Relaxed surfaces of ThAl2 (P6/mmm)

Miller indices refer to the conventional cell with roughly a = 4.3 Å, c = 4.1 Å. A slab's termination, or an adsorbate's site, needn't be the most stable one. Unless it was free, the lattice is the bulk crystal's, which may come from another functional.

A (10-11) slab (12 Al and 6 Th atoms), relaxed in LDA:
18
Lattice="4.3699 0 0 2.1849 5.5467 0 0 0 30.376" pbc="T T F"
Al 2.185 0.84 7.855
Th 4.37 2.913 8.379
Al 2.185 5.293 8.638
Al 2.185 3.588 10.557
Th 2.185 0.39 11.032
Al 4.37 2.732 11.505
Al 4.37 1.003 13.342
Th 2.185 3.344 13.813
Al 2.185 0.14 14.262
Al 4.37 3.972 16.114
Th 4.37 0.769 16.563
Al 2.185 3.109 17.034
Al 2.185 1.381 18.871
Th 4.37 3.722 19.344
Al 4.37 0.525 19.819
Al 2.185 4.366 21.738
Th 2.185 1.199 21.997
Al 4.37 3.273 22.521

A (0001) slab (8 Al and 4 Th atoms), relaxed in LDA with the first 6 atoms held:
12
Lattice="4.3699 0 0 -2.1849 3.7844 0 0 0 29.813" pbc="T T F"
Al 2.185 1.261 11.865
Al 0 2.523 11.865
Th 0 0 13.893
Al 2.185 1.261 15.92
Al 0 2.523 15.92
Th 0 0 17.948
Al 2.185 1.261 8.012
Al 0 2.523 8.012
Th 0 0 9.834
Al 2.185 1.261 19.975
Al 0 2.523 19.975
Th 0 0 21.816

A (11-22) slab (20 Al and 10 Th atoms), relaxed in LDA:
30
Lattice="5.9615 0 0 0 7.5689 0 0 0 28.9961" pbc="T T F"
Th 5.898 0 7.945
Al 3.125 1.27 7.858
Al 3.125 6.298 7.858
Al 1.356 2.504 9.217
Al 1.356 5.065 9.217
Th 4.315 3.784 9.318
Th 2.755 0 10.81
Al 5.741 1.269 10.775
Al 5.741 6.299 10.775
Th 1.18 3.784 12.237
Al 4.14 2.525 12.263
Al 4.14 5.044 12.263
Th 5.509 0 13.767
Al 2.542 1.263 13.765
Al 2.542 6.306 13.765
Al 0.928 2.522 15.231
Th 3.923 3.784 15.229
Al 0.928 5.047 15.231
Al 5.292 1.259 16.734
Al 5.292 6.309 16.734
Th 2.29 0 16.759
Al 3.691 2.515 18.221
Th 0.715 3.784 18.186
Al 3.691 5.054 18.221
Th 5.116 0 19.678
Al 2.114 1.281 19.779
Al 2.114 6.288 19.779
Al 0.346 2.514 21.138
Th 3.534 3.784 21.051
Al 0.346 5.055 21.138

A (10-12) slab (36 Al and 18 Th atoms), relaxed in LDA:
54
Lattice="4.3699 0 0 0 17.1734 0 0 0 31.705" pbc="T T F"
Th 0 17.123 8.224
Al 0 3.391 8.424
Al 2.185 2.13 8.838
Al 0 12.391 8.985
Al 2.185 11.151 9.52
Th 2.185 5.213 9.687
Th 2.185 14.298 9.672
Al 2.185 8.596 10.221
Al 2.185 0.104 10.403
Al 0 7.364 10.591
Al 0 16.123 11.036
Th 0 2.134 11.389
Th 0 10.425 11.538
Al 0 13.722 11.919
Al 0 5.24 11.987
Al 2.185 12.569 12.496
Al 2.185 4.098 12.598
Th 2.185 7.278 13.169
Th 2.185 15.72 13.259
Al 2.185 1.802 13.742
Al 2.185 10.404 13.867
Al 0 0.672 14.337
Al 0 9.269 14.451
Th 0 3.857 14.926
Th 0 12.458 14.942
Al 0 7.01 15.574
Al 0 15.618 15.559
Al 2.185 5.901 16.131
Al 2.185 14.467 16.146
Th 2.185 0.453 16.763
Th 2.185 9.054 16.779
Al 2.185 3.642 17.254
Al 2.185 12.239 17.368
Al 0 2.507 17.838
Al 0 11.109 17.963
Th 0 14.364 18.446
Th 0 5.634 18.536
Al 0 8.813 19.107
Al 0 0.342 19.209
Al 2.185 7.671 19.718
Al 2.185 16.363 19.786
Th 2.185 2.486 20.167
Th 2.185 10.777 20.316
Al 2.185 13.961 20.669
Al 2.185 5.547 21.114
Al 0 12.807 21.302
Al 0 4.315 21.484
Th 0 7.699 22.018
Th 0 15.786 22.033
Al 0 1.76 22.185
Al 2.185 0.52 22.72
Al 0 10.781 22.867
Al 2.185 9.521 23.281
Th 2.185 12.961 23.481
